Relaxed structures from a DFT study of interstitial N at the 30° Shockley partial in Ge (Fd-3m)

They can include metastable forms and reference structures, such as a clean host or a free molecule. Learned potentials proposed many of the starting structures, and made any amorphous part.

The defect in the dipole's cell (Ge576N, charge +1), relaxed in r2SCAN:
577
Lattice="21.4749 -19.7064 0.976 20.3655 19.7064 -0.8394 0 0 16.0607" pbc="T T T"
Ge 12.516 9.42 -0.329
Ge 28.772 10.261 -0.287
Ge 17.228 6.146 -0.156
Ge 26.494 6.971 -0.184
Ge 26.474 9.42 -0.198
Ge 14.856 10.231 -0.214
Ge 14.883 12.7 -0.195
Ge 17.283 3.689 -0.084
Ge 24.25 3.689 -0.062
Ge 24.191 6.143 -0.126
Ge 19.549 6.961 -0.126
Ge 19.528 9.419 -0.147
Ge 21.847 10.237 -0.144
Ge 21.855 12.695 -0.119
Ge 17.221 13.516 -0.128
Ge 24.169 13.517 -0.148
Ge 17.282 15.978 -0.057
Ge 24.206 15.973 -0.083
Ge 21.947 2.864 -0.036
Ge 19.622 16.808 -0.032
Ge 19.753 -0.412 0.102
Ge 26.886 -0.392 0.136
Ge 15.202 0.408 0.081
Ge 22.053 0.409 0.09
Ge 29.267 0.48 0.122
Ge 24.584 -3.674 0.249
Ge 19.895 -2.865 0.202
Ge 12.937 -0.426 0.156
Ge 12.972 -2.896 0.285
Ge 26.918 -2.855 0.302
Ge 29.33 -6.953 0.44
Ge 10.749 -6.296 0.452
Ge 31.668 -6.099 0.544
Ge 10.742 -3.89 0.454
Ge 31.663 -3.6 0.483
Ge 8.412 -7.015 0.578
Ge 6.143 -2.892 0.695
Ge 34.06 -2.912 0.84
Ge 6.203 -0.407 0.869
Ge 3.946 0.431 0.965
Ge 34.464 -0.474 1.079
Ge 41.291 -0.426 1.102
Ge 39.004 0.422 1.147
Ge 4.234 2.888 1.194
Ge 6.604 3.687 1.278
Ge 34.638 3.834 1.43
Ge 6.649 6.153 1.369
Ge 34.613 6.264 1.505
Ge 32.296 3.187 1.619
Ge 8.998 6.935 1.585
Ge 32.517 0.805 1.684
Ge 29.956 7.023 1.665
Ge 29.945 9.462 1.692
Ge 11.347 10.262 1.651
Ge 9.6 -0.65 1.789
Ge 11.438 2.811 1.756
Ge 13.758 3.671 1.839
Ge 13.715 6.136 1.754
Ge 27.666 6.168 1.814
Ge 16.043 6.958 1.835
Ge 16.032 9.422 1.81
Ge 25.315 10.232 1.819
Ge 25.315 12.682 1.84
Ge 18.462 2.864 1.949
Ge 25.418 2.868 1.95
Ge 27.707 3.714 1.875
Ge 20.715 6.14 1.892
Ge 23.028 6.959 1.88
Ge 23.004 9.413 1.86
Ge 18.36 10.237 1.856
Ge 18.376 12.699 1.882
Ge 20.702 13.519 1.898
Ge 23.077 16.808 1.949
Ge 20.774 3.684 1.957
Ge 20.754 15.977 1.968
Ge 16.291 -0.416 2.141
Ge 23.259 -0.417 2.084
Ge 11.75 0.385 2.135
Ge 18.591 0.411 2.105
Ge 25.563 0.413 2.062
Ge 18.77 -16.811 2.166
Ge 21.093 -15.982 2.155
Ge 21.14 -13.523 2.236
Ge 21.073 -3.684 2.22
Ge 16.425 -2.871 2.229
Ge 23.387 -2.87 2.232
Ge 16.555 -12.654 2.283
Ge 23.467 -12.708 2.258
Ge 16.539 -10.21 2.319
Ge 23.481 -10.247 2.296
Ge 18.849 -9.403 2.286
Ge 25.811 -9.438 2.35
Ge 18.82 -6.952 2.278
Ge 25.796 -6.976 2.336
Ge 14.176 -6.158 2.341
Ge 21.133 -6.139 2.273
Ge 14.132 -3.705 2.291
Ge 28.08 -3.705 2.35
Ge 11.898 -9.45 2.445
Ge 28.126 -6.167 2.426
Ge 9.583 -3.006 2.428
Ge 30.147 -0.466 2.434
Ge 30.493 -10.285 2.52
Ge 11.884 -7.012 2.472
Ge 30.421 -2.904 2.461
Ge 32.838 -6.959 2.591
Ge 7.256 -6.212 2.605
Ge 7.278 -3.774 2.648
Ge 35.189 -6.182 2.779
Ge 7.577 0.377 2.794
Ge 35.238 -3.717 2.865
Ge 37.594 -2.896 2.931
Ge 2.832 -0.426 2.966
Ge 0.549 0.42 3.021
Ge 37.809 -0.424 3.12
N 31.792 0.126 3.218
Ge 35.515 0.446 3.207
Ge 7.803 2.824 3.268
Ge 35.684 2.921 3.417
Ge 33.431 7.009 3.545
Ge 10.178 6.078 3.63
Ge 10.176 3.583 3.688
Ge 31.09 3.836 3.675
Ge 31.097 6.26 3.667
Ge 12.514 6.935 3.733
Ge 12.516 9.419 3.689
Ge 28.789 10.245 3.728
Ge 26.504 6.975 3.831
Ge 26.479 9.426 3.816
Ge 14.853 10.237 3.805
Ge 14.873 12.709 3.83
Ge 14.954 2.855 3.892
Ge 28.842 2.89 3.888
Ge 17.276 3.68 3.934
Ge 17.221 6.14 3.861
Ge 24.2 6.144 3.886
Ge 19.543 6.957 3.889
Ge 19.527 9.417 3.866
Ge 21.847 10.237 3.87
Ge 21.862 12.696 3.893
Ge 17.211 13.522 3.889
Ge 24.18 13.517 3.865
Ge 24.228 15.975 3.926
Ge 21.951 2.863 3.977
Ge 24.253 3.688 3.953
Ge 17.264 15.986 3.966
Ge 19.601 16.809 3.987
Ge 19.798 -0.412 4.103
Ge 15.079 0.404 4.129
Ge 22.097 0.41 4.09
Ge 22.221 -16.815 4.156
Ge 17.636 -15.974 4.197
Ge 24.561 -15.986 4.186
Ge 17.596 -3.692 4.237
Ge 19.899 -2.868 4.216
Ge 12.771 -0.452 4.233
Ge 26.556 -0.443 4.157
Ge 28.779 0.437 4.206
Ge 17.67 -13.515 4.276
Ge 24.619 -13.526 4.27
Ge 19.987 -12.699 4.253
Ge 26.96 -12.719 4.342
Ge 19.993 -10.241 4.291
Ge 15.367 -9.419 4.339
Ge 22.313 -9.428 4.3
Ge 15.346 -6.968 4.336
Ge 22.289 -6.971 4.292
Ge 24.61 -6.164 4.327
Ge 17.652 -6.146 4.287
Ge 24.552 -3.707 4.266
Ge 12.975 -2.899 4.307
Ge 26.868 -2.887 4.32
Ge 13.066 -10.263 4.418
Ge 26.983 -10.251 4.373
Ge 29.324 -9.446 4.5
Ge 29.33 -6.966 4.462
Ge 10.702 -6.167 4.477
Ge 10.686 -3.705 4.486
Ge 31.678 -3.644 4.525
Ge 8.409 -7.015 4.595
Ge 31.671 -6.126 4.573
Ge 6.187 -2.923 4.7
Ge 6.402 -0.457 4.815
Ge 34.058 -2.874 4.859
Ge 4.1 0.409 4.928
Ge 32.134 0.552 5.038
Ge 41.195 -0.422 5.132
Ge 34.349 -0.427 5.187
Ge 38.893 0.425 5.199
Ge 4.256 2.877 5.197
Ge 6.618 3.679 5.273
Ge 6.658 6.147 5.373
Ge 34.563 3.772 5.458
Ge 34.583 6.212 5.531
Ge 32.272 2.952 5.587
Ge 9.004 6.933 5.596
Ge 29.959 7.005 5.72
Ge 29.947 9.447 5.722
Ge 11.348 10.257 5.672
Ge 11.409 2.794 5.786
Ge 13.705 6.124 5.774
Ge 27.659 6.166 5.836
Ge 16.03 9.415 5.822
Ge 25.314 10.229 5.834
Ge 13.743 3.653 5.86
Ge 27.695 3.714 5.899
Ge 20.718 6.139 5.904
Ge 16.037 6.949 5.851
Ge 23.03 6.957 5.892
Ge 23.004 9.411 5.873
Ge 18.36 10.233 5.869
Ge 18.38 12.696 5.89
Ge 25.31 12.677 5.861
Ge 20.706 13.518 5.906
Ge 18.467 2.864 5.962
Ge 25.406 2.867 5.974
Ge 20.777 3.683 5.971
Ge 20.761 15.978 5.971
Ge 23.086 16.81 5.952
Ge 16.329 -0.419 6.108
Ge 30.155 -0.407 6.113
Ge 18.619 0.411 6.089
Ge 18.746 -16.813 6.196
Ge 21.076 -15.984 6.176
Ge 21.062 -3.694 6.239
Ge 16.429 -2.874 6.236
Ge 23.194 -0.423 6.151
Ge 25.471 0.411 6.158
Ge 21.13 -13.525 6.255
Ge 16.526 -12.684 6.3
Ge 23.458 -12.706 6.277
Ge 16.524 -10.233 6.336
Ge 23.476 -10.246 6.312
Ge 18.836 -9.418 6.304
Ge 18.809 -6.964 6.299
Ge 14.18 -6.164 6.349
Ge 21.121 -6.15 6.293
Ge 14.137 -3.71 6.311
Ge 23.371 -2.877 6.254
Ge 11.584 0.359 6.258
Ge 11.898 -9.461 6.431
Ge 25.807 -9.437 6.368
Ge 11.888 -7.023 6.434
Ge 25.795 -6.975 6.351
Ge 28.125 -6.16 6.436
Ge 28.08 -3.695 6.366
Ge 30.406 -2.847 6.446
Ge 30.495 -10.289 6.536
Ge 32.839 -6.968 6.616
Ge 7.25 -6.218 6.625
Ge 9.552 -2.995 6.576
Ge 7.257 -3.783 6.696
Ge 35.18 -6.163 6.805
Ge 35.218 -3.69 6.889
Ge 2.886 -0.422 6.911
Ge 7.401 0.416 6.913
Ge 37.578 -2.888 6.958
Ge 0.594 0.42 6.975
Ge 37.708 -0.415 7.194
Ge 9.536 -0.644 7.251
Ge 35.397 0.457 7.29
Ge 7.769 2.848 7.3
Ge 35.649 2.918 7.446
Ge 10.17 6.083 7.649
Ge 33.428 7.017 7.564
Ge 10.158 3.59 7.71
Ge 31.149 3.701 7.677
Ge 31.136 6.165 7.688
Ge 12.518 9.415 7.705
Ge 28.775 10.253 7.736
Ge 12.509 6.934 7.751
Ge 26.474 9.418 7.832
Ge 14.856 10.233 7.816
Ge 14.883 12.703 7.834
Ge 14.97 2.854 7.905
Ge 28.861 2.9 7.903
Ge 17.286 3.686 7.948
Ge 17.23 6.144 7.874
Ge 24.19 6.143 7.905
Ge 19.55 6.96 7.904
Ge 26.494 6.969 7.85
Ge 19.529 9.418 7.881
Ge 21.848 10.236 7.885
Ge 21.855 12.694 7.908
Ge 17.221 13.516 7.898
Ge 24.17 13.516 7.88
Ge 24.208 15.973 7.943
Ge 21.943 2.861 7.997
Ge 24.245 3.689 7.974
Ge 17.282 15.978 7.967
Ge 19.621 16.808 7.993
Ge 19.739 -0.417 8.14
Ge 26.723 -0.42 8.133
Ge 15.208 0.407 8.114
Ge 22.033 0.406 8.136
Ge 29.008 0.453 8.092
Ge 22.233 -16.816 8.161
Ge 17.609 -15.977 8.223
Ge 24.573 -15.989 8.187
Ge 19.89 -2.871 8.235
Ge 12.941 -0.427 8.188
Ge 17.659 -13.519 8.295
Ge 24.625 -13.529 8.276
Ge 19.979 -12.702 8.271
Ge 19.992 -10.243 8.307
Ge 22.313 -9.426 8.317
Ge 22.294 -6.968 8.307
Ge 24.617 -6.155 8.342
Ge 17.64 -6.147 8.305
Ge 17.587 -3.691 8.255
Ge 24.559 -3.696 8.281
Ge 12.973 -2.897 8.316
Ge 26.879 -2.874 8.333
Ge 26.967 -12.726 8.351
Ge 26.986 -10.255 8.385
Ge 13.05 -10.242 8.436
Ge 15.361 -9.425 8.356
Ge 15.334 -6.974 8.355
Ge 29.324 -9.442 8.513
Ge 29.326 -6.959 8.474
Ge 10.75 -6.298 8.481
Ge 10.744 -3.892 8.483
Ge 31.661 -3.609 8.527
Ge 8.413 -7.021 8.604
Ge 31.661 -6.104 8.578
Ge 6.143 -2.89 8.721
Ge 34.035 -2.837 8.896
Ge 6.205 -0.406 8.887
Ge 3.949 0.432 8.98
Ge 41.286 -0.425 9.108
Ge 38.999 0.421 9.155
Ge 4.235 2.888 9.221
Ge 34.246 -0.382 9.331
Ge 6.605 3.687 9.306
Ge 6.65 6.154 9.398
Ge 34.56 3.777 9.499
Ge 34.585 6.216 9.55
Ge 9 6.937 9.615
Ge 32.258 3.001 9.733
Ge 29.957 7.02 9.692
Ge 29.944 9.459 9.716
Ge 11.349 10.264 9.681
Ge 9.599 -0.649 9.817
Ge 11.438 2.811 9.786
Ge 13.716 6.134 9.785
Ge 27.667 6.165 9.847
Ge 16.034 9.419 9.836
Ge 25.316 10.232 9.849
Ge 13.759 3.67 9.87
Ge 27.709 3.712 9.918
Ge 20.717 6.14 9.924
Ge 16.045 6.956 9.863
Ge 23.03 6.958 9.913
Ge 23.005 9.413 9.891
Ge 18.362 10.236 9.884
Ge 18.381 12.697 9.907
Ge 25.315 12.682 9.869
Ge 20.706 13.517 9.924
Ge 18.465 2.864 9.983
Ge 25.419 2.869 9.983
Ge 20.778 3.683 9.993
Ge 20.759 15.976 9.991
Ge 23.08 16.808 9.974
Ge 23.246 -0.418 10.134
Ge 30.086 -0.395 10.146
Ge 18.595 0.411 10.148
Ge 25.54 0.413 10.117
Ge 18.765 -16.814 10.196
Ge 21.088 -15.983 10.183
Ge 16.294 -0.416 10.179
Ge 11.749 0.385 10.165
Ge 21.139 -13.524 10.265
Ge 16.526 -12.679 10.32
Ge 23.466 -12.707 10.288
Ge 23.481 -10.246 10.326
Ge 18.838 -9.415 10.317
Ge 18.814 -6.961 10.31
Ge 21.127 -6.145 10.305
Ge 14.132 -3.705 10.321
Ge 21.069 -3.689 10.253
Ge 16.426 -2.872 10.261
Ge 23.381 -2.872 10.268
Ge 16.526 -10.23 10.352
Ge 25.811 -9.435 10.38
Ge 25.798 -6.971 10.365
Ge 14.175 -6.159 10.372
Ge 28.083 -3.687 10.38
Ge 32.244 0.647 10.395
Ge 11.897 -9.452 10.475
Ge 11.884 -7.013 10.502
Ge 28.127 -6.152 10.452
Ge 9.583 -3.005 10.456
Ge 30.403 -2.828 10.463
Ge 30.495 -10.284 10.55
Ge 32.845 -6.956 10.617
Ge 7.255 -6.209 10.628
Ge 7.277 -3.772 10.674
Ge 35.194 -6.17 10.806
Ge 7.573 0.377 10.821
Ge 35.244 -3.702 10.879
Ge 37.612 -2.897 10.958
Ge 2.845 -0.426 10.98
Ge 0.568 0.421 11.026
Ge 37.902 -0.438 11.159
Ge 35.649 0.411 11.228
Ge 7.802 2.823 11.297
Ge 35.709 2.894 11.441
Ge 33.433 7.026 11.578
Ge 10.174 3.582 11.718
Ge 31.104 3.898 11.703
Ge 10.178 6.078 11.659
Ge 31.097 6.306 11.708
Ge 12.518 9.419 11.718
Ge 28.784 10.259 11.748
Ge 12.514 6.935 11.763
Ge 26.48 9.426 11.847
Ge 14.857 10.232 11.83
Ge 14.882 12.701 11.847
Ge 14.954 2.856 11.923
Ge 28.88 2.9 11.919
Ge 17.222 6.14 11.891
Ge 24.204 6.143 11.921
Ge 19.544 6.959 11.92
Ge 26.507 6.974 11.863
Ge 19.528 9.418 11.897
Ge 21.848 10.238 11.9
Ge 21.862 12.697 11.923
Ge 17.22 13.512 11.917
Ge 24.18 13.518 11.895
Ge 21.961 2.864 12.014
Ge 17.276 3.681 11.965
Ge 24.265 3.687 11.99
Ge 17.28 15.972 11.986
Ge 24.227 15.977 11.956
Ge 19.616 16.807 12.013
Ge 19.811 -0.409 12.149
Ge 22.115 0.411 12.145
Ge 28.925 0.434 12.132
Ge 22.228 -16.814 12.179
Ge 17.644 -15.97 12.228
Ge 24.566 -15.984 12.213
Ge 19.903 -2.865 12.25
Ge 26.661 -0.41 12.17
Ge 15.076 0.404 12.161
Ge 17.678 -13.514 12.304
Ge 24.624 -13.523 12.298
Ge 19.993 -12.694 12.283
Ge 19.998 -10.236 12.32
Ge 22.318 -9.422 12.33
Ge 22.296 -6.963 12.321
Ge 17.656 -6.142 12.319
Ge 17.599 -3.688 12.269
Ge 24.567 -3.694 12.297
Ge 12.973 -2.897 12.337
Ge 26.883 -2.862 12.348
Ge 12.768 -0.451 12.264
Ge 26.964 -12.714 12.371
Ge 13.072 -10.25 12.449
Ge 26.989 -10.244 12.401
Ge 15.372 -9.411 12.37
Ge 15.349 -6.962 12.367
Ge 24.619 -6.152 12.356
Ge 29.329 -9.434 12.528
Ge 29.338 -6.95 12.485
Ge 10.7 -6.162 12.505
Ge 10.684 -3.701 12.515
Ge 31.691 -3.6 12.528
Ge 8.405 -7.005 12.619
Ge 31.677 -6.096 12.584
Ge 6.186 -2.923 12.729
Ge 6.398 -0.456 12.845
Ge 34.087 -2.858 12.885
Ge 4.095 0.409 12.958
Ge 32.338 0.645 12.972
Ge 34.486 -0.42 13.206
Ge 41.271 -0.428 13.155
Ge 39.005 0.423 13.198
Ge 4.257 2.878 13.226
Ge 6.618 3.679 13.303
Ge 6.659 6.149 13.403
Ge 34.602 3.798 13.468
Ge 32.311 3.013 13.602
Ge 34.604 6.234 13.556
Ge 9.005 6.936 13.625
Ge 29.944 7.062 13.736
Ge 29.94 9.489 13.749
Ge 11.349 10.267 13.696
Ge 11.406 2.794 13.816
Ge 13.704 6.124 13.804
Ge 13.74 3.653 13.89
Ge 27.725 3.71 13.927
Ge 20.718 6.141 13.935
Ge 27.669 6.168 13.87
Ge 16.036 6.95 13.881
Ge 23.03 6.959 13.923
Ge 16.03 9.415 13.852
Ge 23.004 9.413 13.905
Ge 18.36 10.233 13.901
Ge 25.313 10.231 13.865
Ge 18.382 12.695 13.924
Ge 25.309 12.679 13.892
Ge 20.708 13.518 13.939
Ge 18.468 2.866 13.993
Ge 25.433 2.868 14.012
Ge 20.778 3.685 14.002
Ge 20.763 15.977 14.004
Ge 23.088 16.81 13.985
Ge 16.327 -0.416 14.139
Ge 30.319 -0.341 14.057
Ge 18.617 0.413 14.122
Ge 18.775 -16.81 14.212
Ge 21.095 -15.976 14.204
Ge 23.273 -0.411 14.192
Ge 25.586 0.417 14.197
Ge 21.143 -13.517 14.282
Ge 16.543 -12.667 14.325
Ge 23.469 -12.696 14.306
Ge 23.487 -10.235 14.341
Ge 18.846 -9.407 14.333
Ge 18.819 -6.953 14.329
Ge 21.133 -6.139 14.323
Ge 14.138 -3.705 14.341
Ge 21.075 -3.682 14.271
Ge 16.43 -2.871 14.266
Ge 23.39 -2.867 14.285
Ge 11.578 0.359 14.289
Ge 16.535 -10.218 14.366
Ge 25.818 -9.423 14.397
Ge 25.812 -6.956 14.379
Ge 14.182 -6.156 14.378
Ge 28.114 -3.661 14.387
Ge 11.899 -9.445 14.458
Ge 11.889 -7.011 14.463
Ge 28.145 -6.133 14.461
Ge 30.447 -2.792 14.456
Ge 30.497 -10.284 14.563
Ge 32.841 -6.953 14.633
Ge 9.55 -2.995 14.607
Ge 7.248 -6.217 14.656
Ge 7.255 -3.781 14.727
Ge 35.194 -6.179 14.824
Ge 35.247 -3.714 14.893
Ge 7.392 0.415 14.948
Ge 37.606 -2.896 14.977
Ge 2.896 -0.422 14.955
Ge 0.608 0.419 15.021
Ge 37.86 -0.431 15.183
Ge 35.605 0.459 15.218
Ge 9.53 -0.643 15.284
Ge 7.766 2.847 15.332
Ge 35.698 2.927 15.442
Ge 31.151 3.816 15.641
Ge 33.445 7.051 15.581
Ge 10.156 3.59 15.74
Ge 10.169 6.083 15.679
Ge 31.137 6.253 15.691
Ge 12.508 6.936 15.78
Ge 14.968 2.855 15.934
Ge 28.908 2.911 15.942
Ge 22.239 -16.815 16.192
Ge 17.646 -15.964 16.242
Ge 24.577 -15.988 16.219
Ge 17.678 -13.505 16.318
Ge 24.629 -13.526 16.307
Ge 19.996 -12.69 16.299
Ge 20.004 -10.23 16.336
Ge 22.325 -9.415 16.346
Ge 22.309 -6.953 16.336
Ge 17.647 -6.138 16.334
Ge 17.591 -3.684 16.284
Ge 26.97 -12.723 16.381
Ge 26.99 -10.251 16.414
Ge 15.371 -9.408 16.384
Ge 15.34 -6.961 16.383
Ge 24.635 -6.139 16.371
Ge 13.059 -10.215 16.461
Ge 29.328 -9.438 16.542
